Relaxed structures from a DFT study of the gas-phase oxidative addition Ir(acac)(CO)2 + N2H4 → Ir(acac)(NH2)2(CO)2; acac: acetylacetonate

They can include metastable forms and fragments. Learned potentials proposed many of the starting structures.

A free molecule (7 C, 11 H, 1 Ir, 2 N and 4 O atoms, singlet), relaxed in ωB97X-D3(BJ):
25
pbc="F F F"
Ir 1.437 0.525 0.108
C -0.906 -2.572 -1.884
H -0.744 -2.204 -2.909
H -0.234 -3.43 -1.734
H -1.948 -2.897 -1.775
C -0.536 -1.477 -0.912
O 0.677 -1.104 -0.987
C -1.517 -0.985 -0.033
H -2.513 -1.418 -0.123
C -1.353 0.006 0.947
C -2.538 0.417 1.784
H -2.811 1.448 1.507
H -3.406 -0.237 1.634
H -2.252 0.425 2.846
O -0.277 0.628 1.235
C 2.98 0.618 -0.929
O 3.909 0.708 -1.58
C 2.264 -0.575 1.491
O 2.769 -1.177 2.309
N 2.047 2.166 1.16
H 2.111 2.953 0.52
H 1.25 2.389 1.755
N 0.395 1.671 -1.195
H 0.606 1.461 -2.166
H 0.59 2.659 -1.069
